Relaxed surfaces of SbSr3Br3 (I4132)

Miller indices refer to the conventional cell with roughly a = 12.9 Å. A slab's termination, or an adsorbate's site, needn't be the most stable one. Unless it was free, the lattice is the bulk crystal's, which may come from another functional.

A (100) slab (24 Br, 8 Sb and 24 Sr atoms), relaxed in r2SCAN:
56
Lattice="12.9307 0 0 0 12.9307 0 0 0 25.1986" pbc="T T F"
Sb 11.311 8.004 7.488
Sb 1.62 11.392 7.488
Br 11.495 1.695 7.579
Br 1.436 4.77 7.579
Sr 1.561 8.13 7.629
Sr 11.369 11.266 7.629
Br 4.871 8.23 7.692
Br 8.059 11.166 7.692
Sr 8.136 7.926 7.801
Sr 4.794 11.47 7.801
Sr 1.599 1.646 7.931
Br 4.666 1.658 7.919
Br 8.265 4.808 7.919
Sr 11.332 4.82 7.931
Br 1.619 8.149 10.774
Sr 11.312 8.07 10.807
Br 11.312 11.247 10.774
Sr 1.619 11.326 10.807
Sr 4.864 8.09 10.92
Sr 8.066 11.306 10.92
Sr 4.839 1.625 11.024
Sr 8.092 4.84 11.024
Sb 8.092 8.08 10.963
Sb 4.839 11.315 10.963
Br 1.63 1.558 11.064
Br 8.032 1.599 11.101
Br 4.899 4.867 11.101
Br 11.3 4.907 11.064
Br 11.3 8.024 14.135
Br 4.899 8.064 14.097
Br 8.032 11.332 14.097
Br 1.63 11.372 14.135
Sb 4.839 1.615 14.236
Sb 8.092 4.85 14.236
Sr 8.092 8.09 14.175
Sr 4.839 11.306 14.175
Sr 8.066 1.625 14.279
Sr 4.864 4.841 14.279
Sr 1.619 1.605 14.392
Br 11.312 1.683 14.424
Br 1.619 4.782 14.424
Sr 11.312 4.86 14.392
Br 8.265 8.123 17.28
Sr 11.332 8.111 17.268
Sr 1.599 11.285 17.268
Br 4.666 11.273 17.28
Sr 4.794 1.461 17.397
Sr 8.136 5.004 17.397
Br 8.059 1.765 17.507
Br 4.871 4.7 17.507
Sr 11.369 1.665 17.569
Sr 1.561 4.8 17.569
Br 1.436 8.16 17.619
Br 11.495 11.236 17.619
Sb 1.62 1.539 17.71
Sb 11.311 4.927 17.71

A (110) slab (24 Br, 8 Sb and 24 Sr atoms), relaxed in r2SCAN:
56
Lattice="11.1983 0 0 -3.7328 10.5578 0 0 0 33.7578" pbc="T T F"
Br 6.756 9.288 7.63
Br 2.417 3.842 7.772
Sr 0.773 1.25 7.972
Sb -0.913 10.525 9.873
Sr 4.469 2.693 9.974
Sr 8.216 8.076 10.024
Br -0.899 2.745 10.068
Br 6.484 5.262 10.068
Sr 1.074 5.375 10.12
Br 2.905 7.855 10.217
Sr 0.949 9.249 12.142
Br 6.417 1.434 12.183
Sb -0.994 6.645 12.203
Sr 0.99 1.302 12.289
Sr 8.362 4.003 12.297
Sb 2.8 3.954 12.363
Sr 4.666 6.595 12.377
Br 6.553 9.259 12.39
Br -0.941 2.72 14.512
Sr 0.88 5.318 14.545
Br -0.881 10.533 14.464
Sr 4.697 2.633 14.596
Sb 6.549 5.277 14.622
Sr -2.786 7.911 14.579
Br 2.755 7.86 14.576
Br 2.845 3.984 16.818
Br -0.991 6.587 16.831
Br 6.541 1.371 16.94
Sr 8.404 3.944 16.887
Sr 4.65 6.598 16.871
Br 6.54 9.179 16.926
Sb 6.525 5.295 19.135
Br 10.225 2.578 19.182
Sr 4.65 2.666 19.162
Br 2.879 7.938 19.246
Sr 8.387 7.928 19.178
Sr 4.72 10.52 19.213
Br 2.759 0.041 19.294
Sb 6.527 1.318 21.395
Sr 8.395 3.958 21.38
Br -0.92 6.626 21.368
Sr 4.72 6.579 21.461
Sr 0.898 9.286 21.469
Sr 0.938 1.338 21.616
Br 2.945 3.889 21.575
Sb 6.596 9.196 21.555
Br 10.17 2.718 23.54
Sr 8.443 0.165 23.638
Br 6.532 5.228 23.689
Sr -2.591 7.799 23.734
Br 2.888 7.985 23.69
Sr 4.782 2.472 23.784
Sb 2.762 0.008 23.885
Sr 0.921 9.064 25.786
Br 6.549 0.92 25.986
Br -0.961 6.826 26.128

A (310) slab (36 Br, 12 Sb and 36 Sr atoms), relaxed in r2SCAN with the first 34 atoms held:
84
Lattice="12.9307 0 0 -6.4653 20.4452 0 0 0 27.6402" pbc="T T F"
Br 1.667 8.194 11.728
Br 8.031 8.13 11.76
Sr 4.849 8.171 11.762
Br -4.899 18.448 11.791
Br 1.667 18.385 11.823
Sr 4.849 18.407 11.789
Sr 1.606 1.026 12.788
Sr 8.092 1.032 12.801
Sb 11.314 1.022 12.798
Br 4.849 1.086 12.766
Br -1.566 11.293 12.814
Sr 1.616 11.258 12.791
Br 4.799 11.261 12.75
Br 1.616 4.057 13.756
Sr 4.86 4.092 13.81
Sb 8.082 4.089 13.82
Sr 11.304 4.079 13.817
Sr -1.606 14.308 13.83
Sb 1.616 14.312 13.82
Sr 4.838 14.322 13.823
Br 8.082 14.343 13.884
Br 4.899 7.108 14.826
Sr 8.082 7.142 14.849
Sr 1.627 17.368 14.839
Sb 4.849 17.378 14.842
Br -1.667 7.14 14.89
Br -1.616 17.315 14.874
Sr -4.86 17.375 14.852
Br 8.132 0.016 15.817
Br -4.899 20.397 15.849
Sr -1.616 10.229 15.878
Br 8.132 10.207 15.912
Br 1.566 10.27 15.881
Sr 4.849 20.438 15.851
Br 7.99 6.304 7.843
Br 1.74 6.398 7.775
Sr 4.848 6.391 7.853
Br -1.732 19.592 8.484
Sb 4.909 9.379 8.645
Br -1.726 9.483 8.619
Sr 1.632 9.323 8.767
Br 5.202 19.281 8.8
Sr 8.09 9.231 8.872
Sr -4.653 19.475 8.92
Br 8.168 12.224 9.502
Sb 1.644 2.028 9.608
Sb 1.546 12.377 9.629
Sr 11.404 1.865 9.749
Sr 4.83 1.916 9.783
Br 8.126 2.042 9.765
Sr 4.795 12.309 9.765
Sr -1.636 12.262 9.867
Sr 1.617 5.068 10.602
Br 11.312 4.926 10.731
Sb 4.857 5.061 10.718
Sr 8.087 5.078 10.736
Br -1.678 15.177 10.85
Sr 1.448 15.306 10.811
Br 4.714 15.35 10.793
Sr 7.913 3.094 16.829
Br 11.179 3.051 16.847
Br 4.787 3.224 16.79
Sb -1.608 13.34 16.922
Sr 1.622 13.322 16.905
Br 4.847 13.475 16.909
Sr 8.082 13.333 17.038
Sr 4.829 6.139 17.773
Sr -1.671 6.091 17.875
Br 1.661 16.359 17.875
Sr -1.636 16.484 17.857
Sr 4.938 16.536 17.892
Sb 8.011 6.024 18.012
Sb -4.822 16.372 18.032
Br 1.702 6.176 18.139
Sr -4.653 19.37 18.72
Sr 1.624 9.17 18.768
Br 5.202 19.565 18.84
Sr 8.097 9.077 18.873
Br 4.739 8.917 19.021
Sb -1.556 9.022 18.995
Br -1.732 19.253 19.156
Sr -1.617 12.01 19.787
Br 1.525 12.097 19.797
Br 8.206 12.002 19.865

A (411) slab (48 Br, 16 Sb and 48 Sr atoms), relaxed in r2SCAN with the first 38 atoms held:
112
Lattice="18.2867 0 0 -9.1434 19.396 0 0 0 27.6623" pbc="T T F"
Br 6.822 4.866 11.605
Sr 0.008 7.001 12.295
Sr 4.564 6.993 12.315
Sr 9.151 7.008 12.32
Sr 13.708 7.015 12.3
Br -4.643 16.702 12.307
Br 0.071 16.702 12.307
Sb 4.572 16.702 12.307
Sb 9.143 16.702 12.307
Br -2.321 9.142 13.01
Br 2.286 9.092 13.045
Br 6.893 9.109 13.105
Sb 11.429 9.159 13.069
Sr 2.293 18.847 13.077
Sr 6.858 18.843 13.064
Sr -6.865 18.854 13.057
Br 0.036 1.6 13.772
Br 4.536 1.667 13.796
Sr -4.587 11.314 13.831
Sr 9.158 11.314 13.831
Br 9.179 1.633 13.89
Br 13.679 1.566 13.867
Sr 2.293 3.782 14.586
Sr 6.858 3.786 14.598
Sr 11.422 3.775 14.606
Br 2.286 13.536 14.617
Br 6.893 13.52 14.558
Sb 11.429 13.469 14.593
Br -2.321 13.486 14.652
Sr 4.564 15.635 15.347
Sr 9.151 15.621 15.342
Br 0.071 5.927 15.355
Sb 4.572 5.927 15.355
Sb 9.143 5.927 15.355
Br 13.644 5.927 15.355
Sr -4.579 15.614 15.363
Sr 0.008 15.628 15.368
Br 6.822 17.763 16.058
Br 13.797 4.153 7.505
Br -0.018 4.092 7.816
Sr -0.192 14.032 7.882
Br -2.298 16.105 8.238
Sb 2.155 15.83 8.264
Sr -2.286 6.083 8.473
Br 6.893 15.974 8.544
Sr 2.119 6.142 8.644
Sr 11.716 5.846 8.689
Br -6.702 15.682 8.667
Sb 0.007 8.374 9.15
Sb 13.682 8.185 9.158
Br 9.337 7.709 9.287
Sr 4.492 17.79 9.293
Sr 9.273 17.754 9.324
Br 4.421 8.129 9.396
Sr -4.606 17.776 9.425
Sr 0.029 17.918 9.432
Br 6.78 0.48 9.785
Sb 2.37 0.574 9.888
Br 16.082 0.478 10.049
Sr 11.321 10.078 10.047
Br 11.369 0.48 10.144
Sr -2.364 10.196 10.12
Sr 2.353 10.229 10.234
Br 0.024 12.472 10.476
Sr 0.064 2.678 10.615
Br -4.665 12.31 10.785
Br 9.176 12.37 10.818
Sr 4.604 2.581 10.855
Br 4.409 12.413 10.92
Sr 2.339 14.637 11.325
Sr 6.807 14.576 11.382
Sb 2.325 4.828 11.514
Br -2.223 4.983 11.467
Br 11.475 4.875 11.614
Sr 11.394 14.536 11.553
Sr 6.864 8.036 16.11
Sr 11.425 8.088 16.112
Br -6.802 17.748 16.059
Sb 2.332 17.804 16.145
Br -2.225 17.675 16.176
Sr 2.217 7.954 16.426
Br 0.175 10.291 16.709
Sr 13.764 0.657 16.792
Br 9.145 10.228 16.848
Br -4.68 10.303 16.841
Sr 9.226 0.538 17.058
Br 4.507 10.095 17.419
Sr 2.219 12.418 17.414
Br 2.059 2.745 17.493
Br 6.955 2.797 17.65
Br 15.954 2.751 17.602
Sr -2.26 12.304 17.588
Sr 11.368 12.53 17.605
Sb 11.519 2.66 17.77
Sr 4.374 4.616 18.276
Sr 13.746 4.849 18.272
Sr 9.333 4.857 18.331
Br 4.391 14.445 18.267
Sr -0.105 4.824 18.353
Br 9.351 14.865 18.381
Sb -0.016 14.324 18.487
Sb -4.547 14.399 18.475
Br 11.543 6.941 18.987
Sr 2.122 16.5 19.014
Sr -6.546 16.711 18.967
Br 6.86 6.792 19.168
Sr -2.293 16.56 19.171
Sb 2.222 6.708 19.467
Br -2.348 6.173 19.737
Br -0.021 18.553 19.854
Sr 4.537 8.5 19.992
Br -4.513 18.484 20.125
